Relaxed structures from a DFT study of C on Si's site next to Sn on Si's site in SiO2 (P3221)

They can include metastable forms, forms that only their symmetry keeps from distorting, and reference structures, such as a clean host or a free molecule. Many lattices were held, and may come from another functional. Learned potentials proposed many of the starting structures, and made any amorphous part.

A supercell with the defect (1 C, 48 O, 22 Si and 1 Sn atoms), relaxed in r2SCAN:
72
Lattice="0 -8.5203 -5.416 0 8.5203 -5.416 9.8384 0 -5.416" pbc="T T T"
O 7.966 0.731 -13.824
O 6.28 -1.2 -13.258
Si 9.567 4.298 -12.746
Si 9.706 -4.236 -12.628
Si 7.154 0.006 -12.638
O 8.769 -3.096 -11.972
O 8.703 5.43 -11.97
O 6.189 1.083 -11.922
O 3.298 -0.612 -11.547
O 8.187 -0.575 -11.54
O 5.675 3.631 -11.525
Si 3.798 -1.988 -10.87
Si 8.703 -1.933 -10.842
Si 6.188 2.274 -10.831
Si 8.699 6.446 -10.703
O 7.392 -6.083 -10.416
O 5.289 -1.781 -10.299
O 7.67 2.555 -10.248
O 2.614 2.442 -10.019
O 2.844 -2.457 -9.651
O 7.721 -2.378 -9.626
O 5.192 1.842 -9.632
O 7.738 5.848 -9.539
Si 8.42 -6.451 -9.169
Si 6.207 -2.267 -9.058
Si 8.712 2.087 -9.096
Si 1.387 -2.292 -8.987
Si 3.734 1.982 -8.95
Si 6.266 6.116 -8.921
O 5.721 -3.688 -8.46
O 8.246 0.668 -8.501
O 0.865 -3.674 -8.352
O 3.336 0.548 -8.334
O 5.791 4.753 -8.19
O 8.559 -5.253 -8.078
O 3.778 -5.348 -7.919
O 8.753 3.172 -7.894
O 1.446 -1.191 -7.808
O 6.025 -1.226 -7.84
O 3.815 3.072 -7.761
Si 4.769 -4.247 -7.282
Si 2.393 -0.055 -7.166
Sn 7.087 0.164 -7.051
Si 4.771 4.166 -7.073
O 1.424 -7.358 -6.582
O 3.843 -3.108 -6.617
O 1.426 1.092 -6.582
O 3.817 5.362 -6.564
O 5.837 1.508 -6.408
O 0.707 3.581 -6.258
O 0.797 -4.86 -6.05
O 3.33 -0.637 -5.98
O 8.178 -0.605 -5.679
O 5.59 3.625 -5.743
Si 1.324 2.293 -5.514
Si 1.225 -6.27 -5.402
Si 3.807 -2.065 -5.388
C 6.029 2.369 -5.34
O 2.795 2.571 -4.888
O 0.34 -1.666 -4.832
O 5.269 -1.959 -4.708
O 0.359 6.659 -4.734
O 0.028 -6.733 -4.418
O 2.758 -2.556 -4.262
O 0.344 1.884 -4.303
O 5.317 1.911 -4.236
Si 1.303 -2.213 -3.654
Si 3.776 2.088 -3.696
O 0.676 -3.557 -3.035
O 3.282 0.692 -3.039
O 1.42 -1.085 -2.506
Si 2.365 0.049 -1.86

A supercell with the defect (1 C, 48 O, 22 Si and 1 Sn atoms), relaxed in HSE06:
72
Lattice="0 -8.5203 -5.416 0 8.5203 -5.416 9.8384 0 -5.416" pbc="T T T"
O 7.965 0.747 -13.819
O 6.293 -1.194 -13.267
Si 9.577 4.297 -12.745
Si 9.715 -4.235 -12.627
Si 7.163 0.006 -12.64
O 8.782 -3.102 -11.963
O 8.711 5.414 -11.96
O 6.199 1.067 -11.91
O 3.305 -0.625 -11.562
O 8.2 -0.583 -11.556
O 5.684 3.614 -11.543
Si 3.793 -1.994 -10.872
Si 8.704 -1.935 -10.846
Si 6.183 2.264 -10.833
Si 8.689 6.433 -10.7
O 7.379 -6.072 -10.397
O 5.276 -1.784 -10.294
O 7.653 2.547 -10.233
O 2.593 2.443 -9.999
O 2.827 -2.449 -9.663
O 5.169 1.843 -9.65
O 7.711 -2.369 -9.641
O 7.721 5.837 -9.548
Si 8.417 -6.443 -9.171
Si 6.205 -2.258 -9.063
Si 8.707 2.094 -9.092
Si 1.38 -2.284 -8.986
Si 3.726 1.987 -8.95
Si 6.261 6.118 -8.918
O 5.731 -3.672 -8.452
O 8.254 0.687 -8.473
O 0.877 -3.662 -8.337
O 3.335 0.558 -8.324
O 5.793 4.763 -8.174
O 8.576 -5.246 -8.088
O 3.792 -5.335 -7.937
O 6.036 -1.206 -7.858
O 8.76 3.189 -7.906
O 1.448 -1.179 -7.818
O 3.827 3.075 -7.767
Si 4.78 -4.247 -7.286
Si 2.395 -0.055 -7.166
Si 4.777 4.163 -7.067
Sn 7.093 0.159 -7.049
O 1.437 -7.368 -6.569
O 3.858 -3.119 -6.607
O 1.43 1.082 -6.57
O 3.819 5.347 -6.553
O 5.867 1.505 -6.405
O 0.714 3.569 -6.269
O 0.798 -4.876 -6.058
O 3.331 -0.651 -5.99
O 8.164 -0.627 -5.688
O 5.591 3.609 -5.748
Si 1.32 2.287 -5.513
Si 1.219 -6.279 -5.4
Si 3.803 -2.072 -5.387
C 6.032 2.364 -5.341
O 2.783 2.567 -4.88
O 0.331 -1.664 -4.823
O 5.254 -1.96 -4.692
O 0.339 6.657 -4.719
O 0.012 -6.739 -4.433
O 2.746 -2.559 -4.273
O 0.328 1.888 -4.313
O 5.307 1.902 -4.257
Si 1.301 -2.206 -3.655
Si 3.779 2.092 -3.701
O 0.683 -3.542 -3.021
O 3.29 0.706 -3.031
O 1.431 -1.072 -2.519
Si 2.374 0.052 -1.862

A supercell with the defect (1 C, 48 O, 22 Si and 1 Sn atoms), relaxed in PBEsol:
72
Lattice="0 -8.5203 -5.416 0 8.5203 -5.416 9.8384 0 -5.416" pbc="T T T"
O 7.967 0.713 -13.835
O 6.266 -1.214 -13.237
Si 9.551 4.301 -12.747
Si 9.696 -4.235 -12.632
Si 7.147 0.005 -12.633
O 8.75 -3.085 -11.985
O 8.684 5.456 -11.994
O 6.17 1.094 -11.935
O 3.3 -0.586 -11.526
O 8.188 -0.553 -11.519
O 5.669 3.652 -11.501
Si 3.809 -1.976 -10.864
Si 8.707 -1.928 -10.837
Si 6.192 2.279 -10.826
Si 8.704 6.464 -10.71
O 7.397 -6.089 -10.438
O 5.31 -1.757 -10.298
O 7.689 2.563 -10.262
O 2.634 2.451 -10.039
O 2.863 -2.468 -9.637
O 7.74 -2.385 -9.604
O 5.214 1.832 -9.607
O 7.76 5.847 -9.53
Si 8.416 -6.456 -9.174
Si 8.712 2.073 -9.091
Si 1.388 -2.295 -8.994
Si 6.214 -2.266 -9.045
Si 3.737 1.978 -8.949
Si 6.274 6.11 -8.922
O 5.723 -3.705 -8.47
O 8.235 0.637 -8.519
O 0.849 -3.692 -8.382
O 3.333 0.529 -8.347
O 5.801 4.728 -8.205
O 8.531 -5.256 -8.071
O 3.771 -5.366 -7.906
O 8.736 3.15 -7.871
O 1.429 -1.204 -7.794
O 6.014 -1.243 -7.803
O 3.791 3.072 -7.751
Si 4.763 -4.248 -7.281
Si 2.383 -0.056 -7.165
Si 4.771 4.165 -7.073
Sn 7.081 0.168 -7.047
O 1.409 -7.343 -6.606
O 3.823 -3.098 -6.634
O 1.406 1.103 -6.601
O 3.823 5.381 -6.578
O 5.826 1.529 -6.435
O 0.684 3.597 -6.233
O 0.803 -4.832 -6.041
O 3.325 -0.619 -5.962
O 8.183 -0.569 -5.66
O 5.584 3.633 -5.727
Si 1.319 2.296 -5.511
Si 1.229 -6.259 -5.409
Si 3.811 -2.061 -5.388
C 6.031 2.37 -5.348
O 2.804 2.583 -4.9
O 0.36 -1.659 -4.843
O 0.38 6.679 -4.76
O 5.288 -1.951 -4.722
O 0.038 -6.734 -4.411
O 0.359 1.863 -4.28
O 2.778 -2.572 -4.245
O 5.329 1.894 -4.242
Si 1.309 -2.225 -3.652
Si 3.781 2.078 -3.702
O 0.677 -3.584 -3.05
O 3.285 0.668 -3.059
O 1.41 -1.104 -2.484
Si 2.362 0.049 -1.861

A supercell with the defect (1 C, 48 O, 22 Si and 1 Sn atoms), relaxed in RPBE:
72
Lattice="0 -8.5203 -5.416 0 8.5203 -5.416 9.8384 0 -5.416" pbc="T T T"
O 7.995 0.685 -13.841
O 8.533 3.244 -13.454
O 6.246 -1.204 -13.238
Si 9.556 4.301 -12.736
Si 9.678 -4.242 -12.629
Si 7.146 0.008 -12.634
O 8.719 -3.09 -11.99
O 6.166 1.117 -11.958
O 8.668 5.469 -12.014
O 3.285 -0.578 -11.503
O 8.178 -0.547 -11.502
O 5.651 3.671 -11.468
Si 3.803 -1.98 -10.859
Si 8.698 -1.934 -10.831
Si 6.201 2.287 -10.825
Si 8.715 6.476 -10.722
O 7.431 -6.074 -10.437
O 5.316 -1.762 -10.309
O 7.711 2.577 -10.281
O 2.679 2.471 -10.084
O 2.875 -2.487 -9.615
O 7.742 -2.403 -9.585
O 5.246 1.805 -9.589
O 7.767 5.864 -9.534
Si 8.443 -6.467 -9.162
Si 8.72 2.061 -9.099
Si 1.385 -2.305 -8.995
Si 6.205 -2.282 -9.041
Si 3.749 1.975 -8.962
Si 6.27 6.127 -8.937
O 8.238 0.61 -8.559
O 5.709 -3.724 -8.463
O 0.833 -3.706 -8.39
O 3.31 0.524 -8.374
O 5.793 4.733 -8.232
O 3.746 -5.384 -7.878
O 8.72 3.125 -7.857
O 5.985 -1.253 -7.799
O 1.39 -1.201 -7.798
O 3.785 3.07 -7.757
Si 4.74 -4.251 -7.265
Si 2.353 -0.045 -7.181
Sn 7.082 0.164 -7.062
Si 4.768 4.173 -7.084
O 1.391 -7.334 -6.622
O 3.79 -3.093 -6.635
O 1.376 1.13 -6.628
O 3.801 5.383 -6.588
O 5.82 1.525 -6.42
O 0.696 3.635 -6.195
O 0.795 -4.817 -6.027
O 3.296 -0.598 -5.965
O 8.221 -0.543 -5.671
O 5.606 3.655 -5.735
Si 1.326 2.307 -5.507
Si 1.245 -6.25 -5.411
Si 3.801 -2.041 -5.391
C 6.048 2.382 -5.341
O 2.823 2.576 -4.905
O 5.296 -1.914 -4.75
O 0.364 -1.669 -4.85
O 0.405 6.673 -4.791
O 0.084 -6.738 -4.375
O 0.381 1.852 -4.266
O 2.795 -2.564 -4.222
O 5.352 1.911 -4.213
Si 3.786 2.067 -3.689
Si 1.309 -2.233 -3.646
O 0.69 -3.61 -3.056
O 3.292 0.64 -3.062
O 1.382 -1.112 -2.467
Si 2.35 0.044 -1.856
